Relaxed structures from a DFT study of the asymmetric 44° grain boundary (1 0 1)/(4 3 -5) in Os2Al3-type Ru2Al3

They can include metastable forms and reference structures, such as a clean host or a free molecule. Learned potentials proposed many of the starting structures, and made any amorphous part.

A form of the boundary (153 Al and 102 Ru atoms), relaxed in r2SCAN:
255
Lattice="8.6425 0 0.0087 0.4259 13.0076 0.0019 -0.3123 -5.5637 31.1886" pbc="T T T"
Ru 2.269 0.523 0.323
Ru 0.619 3.121 0.302
Ru 7.604 5.711 0.304
Ru 5.956 8.311 0.33
Ru 4.325 10.927 0.337
Al 6.874 1.614 0.903
Al 5.244 4.207 0.894
Al 3.594 6.826 0.927
Al 1.946 9.429 0.93
Al 8.946 12.016 0.903
Al 4.579 0.183 1.527
Al 2.945 2.774 1.514
Al 1.304 5.37 1.52
Al 8.313 7.951 1.521
Al 6.639 10.576 1.526
Al 0.674 1.322 2.045
Al 7.665 3.932 2.062
Al 6.01 6.508 2.084
Al 4.354 9.131 2.105
Al 2.732 11.754 2.072
Ru 6.937 -0.186 2.648
Ru 5.292 2.428 2.661
Ru 3.674 5.028 2.679
Ru 2.015 7.665 2.711
Ru 0.358 10.253 2.685
Ru 1.12 3.403 3.345
Ru 8.12 6.024 3.339
Ru 6.503 8.648 3.327
Ru 2.752 0.853 3.4
Ru 4.816 11.281 3.379
Al 7.483 1.959 3.845
Al 0.472 -0.621 3.893
Al 5.801 4.537 3.927
Al 2.507 9.859 3.933
Al 4.142 7.141 3.967
Al 1.885 5.697 4.37
Al 5.155 0.47 4.461
Al 3.5 3.105 4.468
Al 8.804 8.426 4.482
Al 7.196 10.928 4.49
Al 4.964 9.477 5.025
Al 6.539 6.777 5.076
Al 8.17 4.16 5.211
Al 2.678 -0.668 5.35
Al 1.118 1.677 5.354
Ru 7.536 0.177 5.579
Ru 5.887 2.691 5.601
Ru 2.506 8.023 5.696
Ru 0.9 10.628 5.732
Ru 4.218 5.35 5.774
Ru 0.221 6.494 6.117
Ru 1.792 3.943 6.193
Ru 3.629 1.35 6.418
Ru 6.922 8.921 6.415
Ru 5.318 11.711 6.455
Al 3.15 10.196 6.592
Al 4.574 7.56 6.856
Al 6.23 4.373 7.196
Al 7.579 11.104 7.186
Al 6.11 0.925 7.29
Al 0.607 8.56 7.495
Ru 8.107 2.462 7.577
Al 6.986 6.795 7.635
Al 0.221 -0.148 7.686
Al 0.363 4.884 7.887
Al 1.935 1.786 8.043
Al 3.234 4.131 8.053
Ru 2.519 6.526 8.171
Ru 2.471 -1.079 8.274
Al 5.098 10.596 8.718
Ru 5.074 2.798 8.802
Al 2.865 8.971 8.755
Al 4.398 0.325 8.904
Ru 5.296 8.126 9.105
Al 4.936 5.658 9.193
Ru 6.823 -0.832 9.373
Al 7.464 9.589 9.435
Ru 7.263 4.56 9.586
Al 7.109 1.773 9.788
Al 7.372 7.031 10.034
Ru 0.776 0.746 10.056
Al 0.744 3.26 10.093
Al 1.07 11.071 10.056
Al 1.068 5.934 10.195
Ru 0.934 8.427 10.2
Al 3.184 2.222 10.622
Ru 3.143 4.689 10.661
Al 2.886 -0.475 10.754
Al 3.328 7.352 10.831
Ru 3.507 10.057 10.807
Al 5.334 -1.496 11.306
Ru 5.254 1.014 11.29
Al 5.488 3.659 11.372
Al 5.652 8.857 11.445
Ru 5.612 6.306 11.514
Al 7.632 -0.038 11.917
Ru 7.937 10.339 11.905
Ru 7.842 2.625 12.004
Al 7.795 5.136 12.019
Al 8.064 7.872 12.229
Ru 1.354 -1.101 12.55
Al 1.329 1.407 12.499
Al 1.547 4.089 12.588
Ru 1.528 6.599 12.587
Al 1.688 9.279 12.574
Ru 3.668 2.897 13.095
Al 3.532 -2.282 13.179
Al 3.729 0.398 13.176
Al 3.835 5.526 13.214
Ru 4.008 8.204 13.231
Ru 5.862 -0.801 13.723
Al 6.023 1.845 13.745
Ru 6.187 4.477 13.828
Al 6.383 9.702 13.834
Al 6.118 6.994 13.86
Al 8.209 -1.853 14.33
Ru 8.369 0.784 14.365
Al 8.327 3.298 14.384
Al 8.573 5.995 14.456
Ru 8.542 8.524 14.458
Al 1.858 -0.42 14.918
Al 2.105 2.278 14.975
Ru 2.056 4.785 14.978
Al 2.223 7.43 15.033
Ru 2.355 10.081 15
Ru 4.246 1.091 15.53
Al 4.29 -1.433 15.597
Al 4.394 3.724 15.595
Al 4.497 8.881 15.592
Ru 4.542 6.356 15.66
Ru 6.433 -2.633 16.189
Al 6.564 0.018 16.156
Ru 6.731 2.663 16.212
Al 6.683 5.169 16.215
Al 6.929 7.868 16.271
Ru 0.246 -1.077 16.732
Al 0.215 1.453 16.734
Al 0.461 4.15 16.805
Ru 0.419 6.663 16.825
Al 0.578 9.301 16.86
Al 2.67 0.454 17.329
Al 2.404 -2.255 17.356
Ru 2.601 2.971 17.362
Al 2.764 5.603 17.445
Ru 2.926 8.248 17.466
Ru 4.78 -0.756 17.959
Al 4.953 1.922 17.975
Al 5.058 7.05 18.013
Al 5.256 9.73 18.01
Ru 5.119 4.55 18.094
Al 7.099 -1.831 18.616
Ru 7.26 0.849 18.603
Al 7.24 3.358 18.602
Ru 7.434 8.549 18.64
Al 7.459 6.041 18.69
Al 0.724 -0.425 18.96
Al 0.993 2.312 19.171
Ru 0.946 4.823 19.186
Ru 0.85 -2.891 19.285
Al 1.156 7.486 19.273
Al 3.136 -1.41 19.744
Ru 3.175 1.142 19.676
Al 3.299 3.788 19.818
Ru 3.534 6.433 19.899
Al 3.453 8.943 19.883
Ru 5.281 -2.609 20.382
Al 5.46 0.095 20.359
Al 5.902 7.922 20.435
Ru 5.645 2.758 20.529
Al 5.604 5.226 20.568
Ru 7.854 -0.979 20.99
Al 7.719 1.514 20.994
Al 7.717 -3.624 21.134
Al 8.043 4.187 21.097
Ru 8.011 6.702 21.133
Al 1.415 0.417 21.156
Al 1.678 5.675 21.402
Ru 1.525 2.888 21.603
Al 1.323 -2.141 21.754
Ru 1.964 8.28 21.817
Al 3.851 1.79 21.997
Ru 3.492 -0.678 22.085
Al 4.39 7.123 22.285
Al 5.923 -1.523 22.435
Ru 3.713 4.65 22.388
Al 3.69 -3.149 22.472
Ru 6.317 8.526 22.915
Ru 6.268 0.922 23.019
Al 5.553 3.316 23.136
Al 6.852 5.661 23.146
Al 8.425 2.564 23.302
Al 8.566 7.595 23.504
Al 1.802 0.653 23.554
Ru 0.68 4.986 23.613
Al 8.181 -1.112 23.694
Al 2.678 6.523 23.899
Al 1.209 -3.656 24.004
Al 2.558 3.075 23.994
Al 4.214 -0.113 24.334
Al 5.637 -2.748 24.597
Ru 3.469 -4.264 24.735
Ru 1.866 -1.473 24.775
Ru 5.158 6.097 24.772
Ru 6.995 3.505 24.997
Ru 8.566 0.954 25.073
Ru 4.57 2.098 25.415
Ru 7.887 -3.18 25.457
Ru 6.282 -0.575 25.493
Ru 2.901 4.756 25.589
Ru 1.252 7.271 25.611
Al 7.67 5.77 25.836
Al 6.109 8.115 25.84
Al 0.617 3.288 25.979
Al 2.249 0.67 26.113
Al 3.823 -2.03 26.164
Al 1.591 -3.481 26.699
Al -0.016 -0.979 26.708
Al 5.287 4.343 26.722
Al 3.632 6.978 26.728
Al 6.903 1.75 26.82
Al 4.645 0.306 27.223
Al 6.281 -2.411 27.256
Al 2.986 2.91 27.263
Al 1.304 5.489 27.344
Al 8.316 8.069 27.297
Ru 3.971 -3.834 27.811
Ru 7.668 4.045 27.844
Ru 6.035 6.595 27.79
Ru 2.285 -1.2 27.863
Ru 0.667 1.423 27.851
Ru 8.43 -2.806 28.505
Ru 6.772 -0.217 28.479
Ru 5.114 2.42 28.511
Ru 3.495 5.02 28.529
Ru 1.851 7.634 28.542
Al 6.056 -4.307 29.117
Al 4.433 -1.683 29.085
Al 2.778 0.939 29.105
Al 1.123 3.515 29.128
Al 8.114 6.126 29.144
Al 2.149 -3.129 29.663
Al 0.475 -0.503 29.668
Al 7.483 2.078 29.67
Al 5.843 4.674 29.676
Al 4.209 7.265 29.662
Al -0.158 -4.568 30.286
Al 6.842 -1.981 30.26
Al 5.193 0.621 30.263
Al 3.544 3.24 30.295
Al 1.914 5.834 30.286
Ru 4.463 -3.479 30.852
Ru 2.832 -0.864 30.86
Ru 1.184 1.737 30.886
Ru 8.169 4.327 30.888
Ru 6.519 6.925 30.866

A form of the boundary (156 Al and 104 Ru atoms), relaxed in r2SCAN:
260
Lattice="8.6425 0 0.0069 0.4259 13.0076 0.0116 0.3729 6.2672 31.7838" pbc="T T T"
Ru 5.771 1.818 0.31
Ru 4.115 4.417 0.299
Ru 2.468 7.013 0.308
Ru 0.821 9.626 0.342
Ru 7.826 12.231 0.341
Al 3.374 0.304 0.904
Al 1.741 2.909 0.889
Al 8.743 5.513 0.9
Al 7.081 8.131 0.935
Al 5.437 10.724 0.932
Al 8.078 1.477 1.524
Al 6.45 4.073 1.505
Al 4.795 6.665 1.535
Al 3.162 9.254 1.525
Al 1.497 11.878 1.529
Al 4.181 2.618 2.026
Al 2.52 5.234 2.059
Al 0.873 7.822 2.074
Al 7.864 10.451 2.096
Al 6.224 13.037 2.081
Ru 1.776 1.112 2.639
Ru 0.164 3.73 2.654
Ru 7.154 6.339 2.672
Ru 5.492 8.949 2.707
Ru 3.848 11.539 2.692
Ru 4.618 4.7 3.35
Ru 6.246 2.14 3.377
Ru 2.97 7.336 3.357
Ru 1.357 9.944 3.362
Ru 8.317 12.565 3.394
Al 2.371 3.236 3.82
Al 0.667 5.876 3.883
Al 7.64 8.502 3.905
Al 6.002 11.094 3.938
Al 4.35 13.69 3.88
Al 6.98 4.369 4.371
Al 8.651 1.783 4.463
Al 5.345 7 4.459
Al 3.655 9.677 4.525
Al 2.038 12.224 4.489
Al 8.496 10.758 5.094
Al 3.058 5.477 5.189
Al 1.38 8.078 5.171
Al 6.601 13.519 5.22
Al 4.588 2.93 5.367
Ru 2.348 1.464 5.59
Ru 0.855 4.051 5.578
Ru 7.716 6.761 5.647
Ru 5.995 9.263 5.717
Ru 4.376 11.911 5.714
Ru 5.307 5.158 6.297
Ru 3.616 7.771 6.262
Ru 7.033 2.48 6.398
Ru 8.791 12.972 6.47
Ru 1.731 10.114 6.613
Al 6.619 11.461 6.593
Al 7.605 4.73 6.829
Al 8.112 8.8 6.938
Al 1.236 5.988 7.104
Al 2.399 12.351 7.181
Al 0.861 2.251 7.274
Al 4.131 9.942 7.457
Ru 2.939 3.69 7.612
Al 4.075 14.122 7.704
Al 3.725 6.08 7.911
Al 5.402 2.967 8.095
Ru 5.903 7.857 8.208
Ru 6.32 13.182 8.296
Al 6.148 5.471 8.621
Al 2.241 8.261 8.561
Al 8.534 11.859 8.722
Al 6.353 10.269 8.759
Ru 8.353 4.161 8.963
Al 8.259 14.591 8.954
Al 8.303 6.907 9.159
Ru 8.674 9.414 9.165
Ru 1.989 13.466 9.344
Al 2.203 10.81 9.472
Ru 1.968 5.811 9.603
Al 1.821 3.045 9.791
Ru 4.151 2.007 10.087
Al 4.049 4.509 10.145
Ru 4.382 9.742 10.103
Al 4.448 12.359 10.07
Al 4.302 7.259 10.2
Al 6.538 3.515 10.702
Ru 6.503 6.046 10.835
Al 6.693 8.639 10.843
Ru 6.878 11.357 10.829
Al 6.689 13.822 10.782
Ru 8.622 2.285 11.324
Al 0.493 12.787 11.301
Al 8.845 4.96 11.435
Ru 0.355 7.602 11.484
Al 8.988 10.134 11.466
Al 2.691 9.045 11.877
Ru 2.659 11.586 11.875
Al 2.782 14.231 11.925
Ru 2.549 3.889 12.029
Al 2.48 6.412 11.996
Al 4.682 2.681 12.531
Al 5.007 10.541 12.549
Al 4.877 5.378 12.634
Ru 4.841 7.895 12.557
Ru 5.134 13.186 12.568
Ru 7.018 4.182 13.135
Al 7.218 6.846 13.218
Ru 7.34 9.493 13.23
Al 7.306 12.008 13.183
Al 7.512 14.685 13.205
Ru 1.013 13.484 13.723
Al 0.73 3.122 13.772
Ru 0.91 5.751 13.837
Al 0.867 8.297 13.786
Al 1.09 10.989 13.818
Ru 3.209 9.77 14.335
Al 3.354 12.418 14.35
Al 3.034 4.567 14.413
Al 3.274 7.262 14.424
Ru 3.507 15.067 14.388
Al 5.633 13.867 14.944
Al 5.458 3.556 15.006
Ru 5.408 6.066 14.986
Al 5.552 8.719 15.005
Ru 5.695 11.362 14.993
Al 7.743 5.001 15.6
Ru 7.899 7.641 15.618
Al 7.836 10.162 15.581
Al 8.076 12.863 15.589
Ru 8.024 15.377 15.552
Ru 1.442 3.926 16.226
Al 1.391 6.439 16.189
Al 1.631 9.14 16.197
Ru 1.568 11.661 16.16
Al 1.723 14.301 16.178
Al 3.833 5.436 16.834
Ru 3.772 7.941 16.785
Al 3.915 10.583 16.773
Ru 4.059 13.236 16.792
Al 4.009 15.746 16.772
Ru 5.959 4.235 17.39
Al 6.113 6.885 17.428
Ru 6.258 9.532 17.443
Al 6.192 12.04 17.354
Al 6.432 14.735 17.365
Ru 8.557 13.551 17.941
Al 8.376 8.313 17.96
Al 8.599 11.005 17.992
Al 8.737 16.18 18.006
Ru 8.453 5.818 18.055
Ru 2.126 9.809 18.548
Al 1.955 4.617 18.573
Al 2.161 7.295 18.595
Al 2.248 12.456 18.56
Ru 2.449 15.12 18.643
Al 4.589 13.924 19.144
Ru 4.333 6.117 19.21
Al 4.459 8.761 19.229
Ru 4.626 11.408 19.221
Al 4.785 16.621 19.247
Ru 6.918 15.413 19.749
Al 6.987 12.891 19.782
Al 6.684 5.071 19.853
Ru 6.808 7.716 19.903
Al 6.776 10.257 19.901
Al 0.479 9.168 20.312
Ru 9.111 11.7 20.294
Al 0.621 14.343 20.343
Al 0.331 6.515 20.471
Ru 0.845 17.017 20.454
Ru 2.589 7.945 20.949
Al 2.774 10.663 20.935
Ru 2.964 13.256 20.943
Al 2.777 5.481 20.996
Al 2.929 15.787 21.076
Al 5.164 12.043 21.578
Al 5.417 14.793 21.634
Ru 4.89 4.288 21.68
Al 5.018 6.943 21.708
Ru 5.084 9.56 21.675
Al 7.645 16.257 21.987
Ru 7.499 13.491 22.175
Al 7.263 8.492 22.306
Ru 7.477 5.836 22.434
Ru 0.792 9.889 22.613
Al 1.163 12.396 22.619
Al 1.208 4.712 22.825
Ru 1.114 15.141 22.815
Al 3.113 9.033 23.019
Al 0.933 7.443 23.056
Al 7.226 11.042 23.217
Al 3.318 13.831 23.157
Ru 3.146 6.12 23.482
Ru 3.564 11.446 23.57
Al 4.065 16.336 23.683
Al 5.742 13.223 23.867
Al 5.392 5.18 24.074
Ru 6.528 15.612 24.166
Al 5.335 9.36 24.321
Al 8.605 17.051 24.504
Al 7.067 6.952 24.597
Al 8.231 13.314 24.674
Al 1.354 10.502 24.84
Al 1.861 14.572 24.949
Al 2.847 7.841 25.185
Ru 7.736 9.188 25.165
Ru 0.676 6.33 25.308
Ru 2.434 16.822 25.38
Ru 5.851 11.531 25.516
Ru 4.16 14.144 25.481
Ru 5.091 7.392 26.064
Ru 3.472 10.039 26.061
Ru 1.751 12.542 26.131
Ru 8.612 15.251 26.2
Ru 7.118 17.838 26.188
Al 4.879 16.372 26.412
Al 2.866 5.783 26.558
Al 8.087 11.224 26.607
Al 6.409 13.825 26.589
Al 0.97 8.544 26.684
Al 7.429 7.078 27.289
Al 5.812 9.625 27.253
Al 4.121 12.302 27.319
Al 0.816 17.519 27.315
Al 2.487 14.933 27.407
Al 3.464 8.208 27.84
Al 5.116 5.612 27.898
Al 1.827 10.8 27.873
Al 8.8 13.426 27.895
Al 7.096 16.066 27.959
Ru 1.15 6.738 28.384
Ru 8.11 9.358 28.416
Ru 6.497 11.966 28.421
Ru 4.849 14.602 28.428
Ru 3.22 17.162 28.401
Ru 5.618 7.763 29.086
Ru 3.974 10.353 29.071
Ru 2.313 12.963 29.106
Ru 9.303 15.572 29.124
Ru 7.691 18.19 29.14
Al 3.242 6.265 29.697
Al 1.603 8.851 29.682
Al 8.594 11.48 29.704
Al 6.946 14.068 29.719
Al 5.286 16.684 29.752
Al 7.969 7.424 30.249
Al 4.671 12.638 30.243
Al 6.304 10.048 30.253
Al 3.017 15.229 30.273
Al 1.389 17.825 30.254
Al 4.03 8.578 30.846
Al 2.385 11.171 30.843
Al 0.724 13.789 30.878
Al 7.726 16.393 30.889
Al 6.092 18.998 30.874
Ru 1.641 7.071 31.437
Ru 8.646 9.676 31.436
Ru 6.999 12.289 31.47
Ru 5.351 14.885 31.479
Ru 3.696 17.484 31.468
